Relaxed structures: R-3m RbTmO2(10-14) on Pm-3m LaAlO3(110)

3 cells of RbTmO2(10-14) on 4 of LaAlO3(110), with [20-2-1] along [001]; the film is strained by +4.6% and −0.2% in the plane and −0.8% along its normal. The learned potential PET-MAD placed the film on the substrate, for up to three pairs of terminations. DFT then relaxed up to 6 Å on each side of the interface, with the rest of the substrate held and the rest of the film rigid, and the same atoms of each slab alone.

The interface (28 Al, 28 La, 132 O, 24 Rb and 24 Tm atoms), relaxed in r2SCAN+rVV10:
236
Lattice="7.5497 0 0 0 10.6769 0 0 0 51.84" pbc="T T F"
O 1.888 4.324 6.59
O 5.663 4.324 6.59
O 1.888 9.662 6.59
O 5.663 9.662 6.59
O 0.001 2.528 7.49
O 3.776 2.528 7.49
O 0.001 7.867 7.49
O 3.776 7.867 7.49
La 0.001 5.275 7.554
La 3.776 5.275 7.554
La 0.001 10.613 7.554
La 3.776 10.613 7.554
Al 1.889 2.824 7.663
Al 5.664 2.824 7.663
Al 1.889 8.163 7.663
Al 5.664 8.163 7.663
O 1.889 1.278 8.798
O 5.664 1.278 8.798
O 1.889 6.617 8.798
O 5.664 6.617 8.798
O 1.887 3.895 9.116
O 5.662 3.895 9.116
O 1.887 9.234 9.116
O 5.662 9.234 9.116
O 0 0.019 10.274
Al 1.888 0.003 10.273
O 3.775 0.019 10.274
Al 5.663 0.003 10.273
La 3.773 2.647 10.299
La 7.548 2.647 10.299
Al 1.888 5.342 10.273
Al 5.663 5.342 10.273
O 0 5.357 10.274
O 3.775 5.357 10.274
La 3.773 7.986 10.299
La 7.548 7.986 10.299
O 1.888 1.38 11.567
O 5.663 1.38 11.567
O 1.888 6.718 11.567
O 5.663 6.718 11.567
O 1.89 4.064 11.682
O 5.664 4.064 11.682
O 1.89 9.403 11.682
O 5.664 9.403 11.682
La 0 0 12.95
La 3.775 0 12.95
O 0 2.669 12.95
Al 1.887 2.669 12.95
O 3.775 2.669 12.95
Al 5.662 2.669 12.95
La 0 5.338 12.95
La 3.775 5.338 12.95
O 0 8.008 12.95
Al 1.887 8.008 12.95
O 3.775 8.008 12.95
Al 5.662 8.008 12.95
O 1.887 1.335 14.284
O 5.662 1.335 14.284
O 1.887 4.004 14.284
O 5.662 4.004 14.284
O 1.887 6.673 14.284
O 5.662 6.673 14.284
O 1.887 9.342 14.284
O 5.662 9.342 14.284
O 0 0 15.619
Al 1.887 0 15.619
O 3.775 0 15.619
Al 5.662 0 15.619
La 0 2.669 15.619
La 3.775 2.669 15.619
O 0 5.338 15.619
Al 1.887 5.338 15.619
O 3.775 5.338 15.619
Al 5.662 5.338 15.619
La 0 8.008 15.619
La 3.775 8.008 15.619
O 1.887 1.335 16.954
O 5.662 1.335 16.954
O 1.887 4.004 16.954
O 5.662 4.004 16.954
O 1.887 6.673 16.954
O 5.662 6.673 16.954
O 1.887 9.342 16.954
O 5.662 9.342 16.954
La 0 0 18.288
La 3.775 0 18.288
O 0 2.669 18.288
Al 1.887 2.669 18.288
O 3.775 2.669 18.288
Al 5.662 2.669 18.288
La 0 5.338 18.288
La 3.775 5.338 18.288
O 0 8.008 18.288
Al 1.887 8.008 18.288
O 3.775 8.008 18.288
Al 5.662 8.008 18.288
O 5.716 4.091 19.533
O 5.73 9.424 19.542
O 1.833 4.054 19.577
O 1.817 9.387 19.58
O 1.918 1.378 19.69
O 5.628 1.403 19.703
O 1.923 6.722 19.697
O 5.625 6.749 19.715
La 0.002 2.649 20.861
O 3.772 5.257 20.907
La 0.006 7.993 20.881
O 3.767 10.568 20.887
O 7.547 0.119 21.002
La 3.772 2.649 20.981
Al 1.919 5.336 20.995
Al 5.628 5.34 20.982
O 0.002 5.475 20.987
La 3.759 7.96 21.028
Al 1.919 10.659 20.988
Al 5.62 10.659 20.98
O 5.795 3.86 22.059
O 5.766 9.173 22.101
O 1.756 3.903 22.164
O 1.77 9.223 22.178
O 2.012 1.222 22.488
O 5.51 1.204 22.486
O 5.559 6.545 22.543
O 1.99 6.572 22.529
Al 1.852 2.736 23.509
Al 5.666 2.803 23.47
La 0.003 5.275 23.537
Al 5.642 8.136 23.549
O 7.501 2.375 23.633
O 3.788 2.767 23.621
Al 1.885 8.161 23.615
La 7.537 10.618 23.55
O 0.009 7.706 23.81
O 3.758 8.002 23.787
La 3.784 0.057 24.143
La 3.721 5.207 24.236
O 5.774 4.228 24.645
O 5.779 9.554 24.676
O 1.721 3.936 24.825
O 1.765 9.603 24.814
O 3.556 0.991 26.212
O 3.472 5.203 26.586
Rb 6.038 6.94 26.762
Rb 5.945 3.121 26.982
Tm 1.929 3.411 26.983
Tm 2.096 10.194 27.079
O 3.508 8.537 27.19
Rb 5.964 10.29 27.166
O 0.751 1.518 27.332
Tm 2.156 6.9 27.339
O 0.648 5.077 27.414
O 0.662 8.503 27.478
O 2.113 3.288 29.226
O 2.061 10.393 29.326
O 2.094 6.775 29.429
Rb 4.412 1.447 29.55
Rb 4.476 5.044 29.485
Tm 0.672 1.481 29.566
Tm 0.601 5.025 29.63
Tm 0.604 8.618 29.657
Rb 4.431 8.578 29.668
O 6.742 3.247 29.865
O 6.736 6.812 29.886
O 6.75 10.387 29.887
O 0.608 1.516 31.852
O 0.608 5.075 31.852
O 0.608 8.634 31.852
Rb 2.895 3.228 32.111
Tm 6.671 3.232 32.109
Rb 2.895 6.787 32.111
Tm 6.671 6.791 32.109
Rb 2.895 10.346 32.111
Tm 6.671 10.35 32.109
O 5.18 1.385 32.368
O 5.18 4.944 32.368
O 5.18 8.503 32.368
O 6.629 3.296 34.351
O 6.629 6.855 34.351
O 6.629 10.414 34.351
Rb 1.365 1.449 34.61
Tm 5.142 1.452 34.608
Rb 1.365 5.008 34.61
Tm 5.142 5.011 34.608
Rb 1.365 8.566 34.61
Tm 5.142 8.57 34.608
O 3.651 3.165 34.867
O 3.651 6.724 34.867
O 3.651 10.283 34.867
O 5.1 1.516 36.849
O 5.1 5.075 36.849
O 5.1 8.634 36.849
Tm 3.613 3.232 37.107
Rb 7.386 3.228 37.109
Tm 3.613 6.791 37.107
Rb 7.386 6.787 37.109
Tm 3.613 10.35 37.107
Rb 7.386 10.346 37.109
O 2.122 1.385 37.365
O 2.122 4.944 37.365
O 2.122 8.503 37.365
O 3.57 3.296 39.348
O 3.57 6.855 39.348
O 3.57 10.414 39.348
Rb 5.856 1.449 39.608
Tm 2.084 1.452 39.606
Tm 2.084 5.011 39.606
Rb 5.856 5.008 39.608
Tm 2.084 8.57 39.606
Rb 5.856 8.566 39.608
O 0.592 3.165 39.864
O 0.592 6.724 39.864
O 0.592 10.283 39.864
O 2.017 1.42 41.906
O 2.017 4.979 41.906
O 2.017 8.538 41.906
Tm 0.587 3.201 42.189
Rb 4.25 3.206 42.195
Tm 0.587 6.76 42.189
Rb 4.25 6.765 42.195
Tm 0.587 10.319 42.189
Rb 4.25 10.324 42.195
O 6.607 1.421 42.407
O 6.607 4.98 42.407
O 6.607 8.539 42.407
O 0.445 3.203 44.454
O 0.445 6.762 44.454
O 0.445 10.321 44.454
Tm 6.437 1.421 44.568
Tm 6.437 4.98 44.568
Tm 6.437 8.539 44.568
O 5.075 3.206 44.83
O 5.075 6.765 44.83
O 5.075 10.324 44.83
Rb 2.705 1.423 45.113
Rb 2.705 4.982 45.113
Rb 2.705 8.541 45.113

The strained slab of R-3m RbTmO2(10-14) alone (48 O, 24 Rb and 24 Tm atoms), relaxed in r2SCAN+rVV10:
96
Lattice="7.5497 0 0 0 10.6769 0 0 0 32" pbc="T T F"
Rb 5.97 3.192 6.928
Rb 5.969 6.751 6.927
Rb 5.97 10.31 6.932
O 3.515 1.414 7.17
O 3.515 4.973 7.17
O 3.515 8.532 7.17
Tm 2.198 3.194 7.433
Tm 2.198 6.752 7.433
Tm 2.198 10.311 7.433
O 0.68 1.415 7.527
O 0.68 4.974 7.527
O 0.68 8.533 7.527
O 2.031 3.194 9.531
O 2.031 6.753 9.531
O 2.031 10.312 9.531
Tm 0.544 4.973 9.75
Tm 0.545 1.414 9.75
Rb 4.425 1.407 9.751
Rb 4.426 4.966 9.751
Tm 0.544 8.531 9.75
Rb 4.426 8.524 9.75
O 6.689 3.192 10.009
O 6.689 6.751 10.009
O 6.689 10.31 10.009
O 0.549 1.451 11.997
O 0.549 5.01 11.997
O 0.549 8.569 11.997
Rb 2.835 3.163 12.257
Tm 6.612 3.166 12.255
Rb 2.835 6.722 12.257
Tm 6.612 6.725 12.255
Rb 2.835 10.281 12.257
Tm 6.612 10.284 12.255
O 5.121 1.32 12.513
O 5.121 4.879 12.513
O 5.121 8.438 12.513
O 6.569 3.231 14.496
O 6.569 6.79 14.496
O 6.569 10.348 14.496
Rb 1.306 1.383 14.755
Tm 5.083 1.387 14.754
Rb 1.306 4.942 14.755
Tm 5.083 4.946 14.754
Rb 1.306 8.501 14.755
Tm 5.083 8.505 14.754
O 3.591 3.1 15.012
O 3.591 6.659 15.012
O 3.591 10.218 15.012
O 5.04 1.451 16.995
O 5.04 5.01 16.995
O 5.04 8.569 16.995
Tm 3.553 3.166 17.252
Rb 7.326 3.163 17.254
Tm 3.553 6.725 17.252
Rb 7.326 6.722 17.254
Tm 3.553 10.284 17.252
Rb 7.326 10.281 17.254
O 2.062 1.32 17.511
O 2.062 4.879 17.511
O 2.062 8.438 17.511
O 3.511 3.231 19.494
O 3.511 6.79 19.494
O 3.511 10.348 19.494
Tm 2.024 1.387 19.751
Rb 5.797 1.383 19.753
Tm 2.024 4.946 19.751
Rb 5.797 4.942 19.753
Tm 2.024 8.505 19.751
Rb 5.797 8.501 19.753
O 0.533 3.1 20.01
O 0.533 6.659 20.01
O 0.533 10.218 20.01
O 1.958 1.355 22.051
O 1.958 4.914 22.051
O 1.958 8.473 22.051
Tm 0.527 3.136 22.335
Rb 4.19 3.141 22.34
Tm 0.527 6.695 22.335
Rb 4.19 6.699 22.34
Tm 0.527 10.254 22.335
Rb 4.19 10.258 22.34
O 6.548 1.356 22.552
O 6.548 4.915 22.552
O 6.548 8.474 22.552
O 0.385 3.138 24.599
O 0.385 6.697 24.599
O 0.385 10.256 24.599
Tm 6.378 1.355 24.713
Tm 6.378 4.914 24.713
Tm 6.378 8.473 24.713
O 5.016 3.141 24.976
O 5.016 6.7 24.976
O 5.016 10.259 24.976
Rb 2.646 1.358 25.259
Rb 2.646 4.917 25.259
Rb 2.646 8.476 25.259
